Relaxed structures: CoCrP2

Films of CoCrP2 were cut with (010) or (110) faces. Each has the bulk's composition, and bare surfaces. Indices refer to the conventional cell of the ordered crystal (Pmc21). The in-plane lattice was held at the bulk's, and all atoms relaxed.

CoCrP2 (Pmc21), spin-polarized, relaxed in r2SCAN+rVV10:
{"group": "Pmc2_1", "cell": {"a": 3.139, "b": 5.793, "c": 5.196}, "sites": [["Co", "2b", 0.5, 0.4509, 0.0043], ["Cr", "2a", 0, 0.0485, 0], ["P", "2a", 0, 0.3297, 0.3146], ["P", "2b", 0.5, 0.189, 0.6924]]}

The (010) surface of CoCrP2 (Pmc21), 11.5 Å film, spin-polarized, relaxed in r2SCAN:
16
Lattice="5.2066 0 0 0 3.1513 0 0 0 23.8869" pbc="T T F"
Co 2.789 1.576 6.712
P 4.214 0 7.117
P 1.005 1.576 7.901
Cr 2.583 0 8.768
Cr 5.184 0 9.294
P 3.572 1.576 10.151
P 1.602 0 10.961
Co 5.203 1.576 11.652
Co 2.599 1.576 12.234
P 4.205 0 12.926
P 0.968 1.576 13.736
Cr 2.581 0 14.593
Cr 5.186 0 15.119
P 3.608 1.576 15.986
P 1.611 0 16.77
Co 0.185 1.576 17.175

The (010) surface of CoCrP2 (Pmc21), 11.5 Å film, spin-polarized, relaxed in PBEsol:
16
Lattice="5.1618 0 0 0 3.0955 0 0 0 23.8869" pbc="T T F"
Co 2.756 1.548 6.777
P 4.168 0 7.182
P 0.988 1.548 7.963
Cr 2.561 0 8.79
Cr 5.135 0 9.323
P 3.548 1.548 10.158
P 1.599 0 10.938
Co 0.008 1.548 11.637
Co 2.589 1.548 12.25
P 4.18 0 12.949
P 0.967 1.548 13.729
Cr 2.555 0 14.564
Cr 5.142 0 15.097
P 3.568 1.548 15.924
P 1.587 0 16.705
Co 0.176 1.548 17.11

The (010) surface of CoCrP2 (Pmc21), 11.5 Å film, spin-polarized, relaxed in r2SCAN+rVV10:
16
Lattice="5.1966 0 0 0 3.139 0 0 0 23.8869" pbc="T T F"
Co 2.78 1.569 6.717
P 4.212 0 7.126
P 0.998 1.569 7.905
Cr 2.577 0 8.77
Cr 5.173 0 9.303
P 3.564 1.569 10.155
P 1.601 0 10.961
Co 5.195 1.569 11.65
Co 2.597 1.569 12.237
P 4.2 0 12.926
P 0.965 1.569 13.732
Cr 2.575 0 14.584
Cr 5.175 0 15.117
P 3.596 1.569 15.982
P 1.614 0 16.761
Co 0.182 1.569 17.17

The (110) surface of CoCrP2 (Pmc21), 8.2 Å film, spin-polarized, relaxed in r2SCAN:
24
Lattice="5.2066 0 0 0 6.6065 0 0 0 20.2295" pbc="T T F"
P 4.287 3.179 6.409
P 3.566 6.3 6.435
Cr 2.649 1.76 7.25
Co 5.188 5.031 7.372
Cr 5.162 1.131 7.52
Co 2.727 4.452 7.491
P 1.01 3.164 8.062
P 1.68 6.303 8.089
P 4.164 4.695 9.23
P 3.611 1.266 9.297
Cr 2.6 3.224 10.013
Co 5.185 6.496 10.071
Cr 5.203 2.718 10.217
Co 2.582 6.053 10.159
P 1.008 4.676 10.932
P 1.561 1.247 10.999
P 4.284 6.246 12.141
P 3.613 2.778 12.168
Co 0.124 1.49 12.738
Cr 2.559 4.811 12.709
Co 2.584 0.911 12.857
Cr 0.046 4.182 12.979
P 1.683 2.763 13.821
P 0.963 6.249 13.795

The (110) surface of CoCrP2 (Pmc21), 8.2 Å film, spin-polarized, relaxed in PBEsol:
24
Lattice="5.1618 0 0 0 6.5286 0 0 0 20.2295" pbc="T T F"
P 4.263 3.213 6.579
P 3.509 6.35 6.57
Cr 2.626 1.809 7.386
Co 5.153 5.111 7.397
Cr 5.093 1.264 7.624
Co 2.687 4.482 7.611
P 0.973 3.217 8.144
P 1.646 6.365 8.154
P 3.562 1.252 9.331
P 4.19 4.608 9.266
Cr 2.585 3.174 10.024
Co 0.021 6.471 10.008
Cr 0.005 2.698 10.205
Co 2.601 5.93 10.222
P 0.981 4.62 10.899
P 1.609 1.264 10.963
P 3.553 2.655 12.086
P 4.227 6.035 12.076
Co 0.106 1.39 12.618
Cr 2.512 4.609 12.606
Co 2.572 0.761 12.832
Cr 0.046 4.064 12.843
P 1.682 2.659 13.65
P 0.928 6.05 13.659

The (110) surface of CoCrP2 (Pmc21), 8.2 Å film, spin-polarized, relaxed in r2SCAN+rVV10:
24
Lattice="5.1966 0 0 0 6.5881 0 0 0 20.2295" pbc="T T F"
P 4.281 3.178 6.416
P 3.56 6.3 6.441
Cr 2.641 1.768 7.266
Co 5.179 5.033 7.379
Cr 5.152 1.143 7.539
Co 2.72 4.451 7.498
P 1.005 3.17 8.075
P 1.677 6.299 8.109
P 4.159 4.679 9.233
P 3.599 1.262 9.303
Cr 2.592 3.218 10.012
Co 5.184 6.482 10.056
Cr 5.19 2.708 10.218
Co 2.586 6.032 10.174
P 1.001 4.663 10.926
P 1.561 1.247 10.997
P 4.275 6.215 12.121
P 3.603 2.756 12.154
Co 0.122 1.474 12.731
Cr 2.553 4.783 12.69
Co 2.581 0.893 12.851
Cr 0.042 4.158 12.963
P 1.682 2.748 13.814
P 0.962 6.214 13.788
